Relaxed point defects in CaNi9Rh3As5Ge2 (Pm)

Each is one defect in a periodic cell, named by the atoms that it adds and removes. Nearby atoms may have rearranged, and its site needn't be the most stable one. Unless it was free, the lattice is the bulk crystal's, which may come from another functional.

One interstitial He atom (As10Ca2Ge4HeNi18Rh6), relaxed in r2SCAN with the lattice free:
41
Lattice="0 -7.3912 0 -9.4116 0 0.003 -4.7033 11.0868 -8.1656" pbc="T T T"
Ge -4.707 3.7 -8.156
Ge -4.707 7.386 -8.156
Ni -10.322 3.682 -7.726
Ni -10.322 7.405 -7.726
Rh -12.494 5.543 -7.353
Rh -12.507 9.239 -7.363
Rh -6.224 5.543 -7.176
Rh -6.212 9.239 -7.182
As -8.099 3.679 -7.1
As -8.099 7.408 -7.1
Ni -4.432 3.699 -5.829
Ni -4.432 7.388 -5.829
As -11.492 3.681 -5.741
As -11.492 7.406 -5.741
He -9.406 5.543 -5.444
Ni -6.976 0.011 -5.096
Ni -6.976 3.685 -5.096
Ge -5.496 1.848 -4.86
Ge -5.508 5.543 -4.86
Ni -3.089 1.848 -4.61
Ni -3.086 5.543 -4.617
Ni -10.921 0.012 -3.503
As -8.622 0.015 -3.483
Ni -10.921 3.684 -3.503
As -8.622 3.68 -3.483
Ni -7.154 -1.848 -3.16
Ni -7.14 1.848 -3.151
Ca -4.708 -3.694 -2.714
Ca -4.708 -0.001 -2.714
As -2.475 -1.848 -2.363
As -2.486 1.848 -2.348
Rh -9.526 -1.848 -1.793
Rh -9.53 1.848 -1.787
Ni -7.534 -3.699 -1.386
Ni -7.534 0.003 -1.386
As -6.139 -5.543 -0.965
As -6.148 -1.848 -0.98
Ni -2.15 -3.694 -0.946
Ni -2.15 -0.002 -0.946
Ni -3.875 -5.543 -0.375
Ni -3.875 -1.848 -0.393
